Relaxed structures: Zr3AlS

One point defect at a time was put into Zr3AlS: Al-on-S antisite; Zr vacancy (15-fold site); Al-on-Zr antisite (15-fold site). The perfect cell has 30 atoms. Its lattice was held, and the atoms relaxed.

A neutral Al-on-S antisite in Zr3AlS (Cmcm), 30-atom cell, relaxed in r2SCAN:
{"group": "C2/m", "cell": {"a": 12.149, "b": 10.571, "c": 9.426, "beta": 90.0}, "sites": [["Al", "2a", 0, 0, 0], ["Al", "4i", 0.2474, 0.5, 0.249], ["Al", "8j", 0.2417, 0.1707, 0.2553], ["S", "2c", 0, 0, 0.5], ["S", "4g", 0, 0.3368, 0], ["S", "4h", 0, 0.3343, 0.5], ["Zr", "4i", 0.0645, 0, 0.2595], ["Zr", "4i", 0.1468, 0.5, 0.5534], ["Zr", "4i", 0.149, 0.5, 0.9425], ["Zr", "8j", 0.0593, 0.3379, 0.25], ["Zr", "8j", 0.1455, 0.1669, 0.5491], ["Zr", "8j", 0.149, 0.1771, 0.9476]]}

A neutral Al-on-S antisite in Zr3AlS (Cmcm), 30-atom cell, relaxed in PBEsol:
{"group": "C2/m", "cell": {"a": 11.775, "b": 10.651, "c": 9.368, "beta": 90.0}, "sites": [["Al", "2a", 0, 0, 0], ["Al", "4i", 0.2471, 0, 0.7519], ["Al", "8j", 0.2434, 0.1689, 0.2555], ["S", "2c", 0, 0, 0.5], ["S", "4g", 0, 0.3367, 0], ["S", "4h", 0, 0.3343, 0.5], ["Zr", "4i", 0.0623, 0, 0.2598], ["Zr", "4i", 0.145, 0.5, 0.5522], ["Zr", "4i", 0.1477, 0.5, 0.9426], ["Zr", "8j", 0.06, 0.3388, 0.2498], ["Zr", "8j", 0.1439, 0.1674, 0.5489], ["Zr", "8j", 0.149, 0.1785, 0.9477]]}

A neutral Zr vacancy (15-fold site) in Zr3AlS (Cmcm), 30-atom cell, relaxed in r2SCAN:
29
Lattice="5.2853 6.0743 0 -5.2853 6.0743 0 0 0 9.4256" pbc="T T T"
S 1.762 6.028 0.013
S -5.206 6.017 0.053
S -1.841 6.017 0.053
Zr -0.036 4.302 0.529
Zr 3.559 4.302 0.529
Zr -0.175 0.87 2.335
Al 1.762 2.935 2.344
Al -2.058 3.023 2.305
Zr -1.587 6.944 2.335
Al 0.296 9.097 2.305
Zr 1.762 6.641 2.384
Zr -0.067 4.277 4.147
Zr 3.59 4.277 4.147
Zr -3.524 4.313 4.417
S 0.003 0.041 4.678
S 1.762 5.987 4.74
S -1.765 6.115 4.678
Zr 0.044 7.828 5.194
Zr 3.48 7.828 5.194
Zr -3.524 7.872 5.208
Al -0.058 3.125 7.072
Zr 1.762 5.298 7.085
Zr -1.75 5.429 7.074
Al -1.704 9.199 7.072
Al 1.762 9.199 7.068
Zr -0.011 11.503 7.074
Zr -3.524 7.835 8.911
Zr 0.011 7.766 8.904
Zr 3.512 7.766 8.904

A neutral Zr vacancy (15-fold site) in Zr3AlS (Cmcm), 30-atom cell, relaxed in PBEsol:
29
Lattice="5.3253 5.8873 0 -5.3253 5.8873 0 0 0 9.3684" pbc="T T T"
S 1.775 5.852 0.011
S -5.228 5.787 0.069
S -1.873 5.787 0.069
Zr -0.017 4.176 0.517
Zr 3.567 4.176 0.517
Zr -0.181 0.85 2.317
Al 1.775 2.87 2.333
Al -2.076 2.997 2.27
Zr -1.594 6.737 2.317
Al 0.301 8.884 2.27
Zr 1.775 6.442 2.367
Zr -0.067 4.168 4.128
Zr 3.618 4.168 4.128
Zr -3.55 4.208 4.404
S 0.002 0.047 4.649
S -1.777 5.934 4.649
S 1.775 5.796 4.706
Zr -3.55 7.615 5.159
Zr 0.051 7.568 5.159
Zr 3.5 7.568 5.159
Al -0.05 2.991 7.025
Zr 1.775 5.143 7.042
Zr -1.763 5.276 7.037
Al -1.725 8.878 7.025
Al 1.775 8.89 7.036
Zr -0.013 11.164 7.037
Zr -0.01 7.503 8.863
Zr 3.56 7.503 8.863
Zr -3.55 7.563 8.861

A neutral Al-on-Zr antisite (15-fold site) in Zr3AlS (Cmcm), 30-atom cell, relaxed in r2SCAN:
30
Lattice="5.2853 6.0743 0 -5.2853 6.0743 0 0 0 9.4256" pbc="T T T"
S 1.762 6.122 0.008
Zr -0.035 4.363 0.471
Zr 3.559 4.363 0.471
Al 1.762 9.916 0.907
Zr 0.067 0.627 2.323
Al 1.762 2.95 2.343
Zr -1.829 6.701 2.323
Al -1.595 2.893 2.405
Zr 1.762 6.846 2.356
Al -0.167 8.967 2.405
Zr -3.524 4.26 4.165
Zr 0.019 4.334 4.234
Zr 3.505 4.334 4.234
S -5.256 6.066 4.702
S -1.791 6.066 4.702
S 1.762 6.12 4.701
Zr -3.524 7.873 5.214
Zr -0.039 7.851 5.193
Zr 3.562 7.851 5.193
Al 1.762 9.166 6.966
Al 0.008 3.202 7.064
Zr -1.792 5.365 7.057
Zr 1.762 5.447 7.066
Al -1.769 9.276 7.064
Zr 0.031 11.44 7.057
Zr -3.524 7.896 8.883
Zr -0.008 7.892 8.913
Zr 3.532 7.892 8.913
S -5.241 6.113 9.383
S -1.806 6.113 9.383

A neutral Al-on-Zr antisite (15-fold site) in Zr3AlS (Cmcm), 30-atom cell, relaxed in PBEsol:
30
Lattice="5.3253 5.8873 0 -5.3253 5.8873 0 0 0 9.3684" pbc="T T T"
S 1.775 5.959 0.015
Zr -0.009 4.251 0.456
Zr 3.559 4.251 0.456
Al 1.775 9.697 0.923
Zr 0.085 0.591 2.306
Al 1.775 2.889 2.327
Zr -1.86 6.478 2.306
Zr 1.775 6.65 2.346
Al -1.596 2.834 2.38
Al -0.179 8.722 2.38
Zr -3.55 4.143 4.141
Zr 0.026 4.228 4.213
Zr 3.524 4.228 4.213
S -5.297 5.874 4.673
S -1.803 5.874 4.673
S 1.775 5.945 4.675
Zr -0.048 7.592 5.149
Zr 3.598 7.592 5.149
Zr -3.55 7.597 5.177
Al 1.775 8.815 6.929
Al 0.02 3.081 7.018
Zr -1.829 5.187 7.011
Zr 1.775 5.318 7.028
Al -1.795 8.968 7.018
Zr 0.054 11.074 7.011
Zr -3.55 7.625 8.832
Zr -0.03 7.63 8.873
Zr 3.58 7.63 8.873
S -5.271 5.89 9.329
S -1.829 5.89 9.329
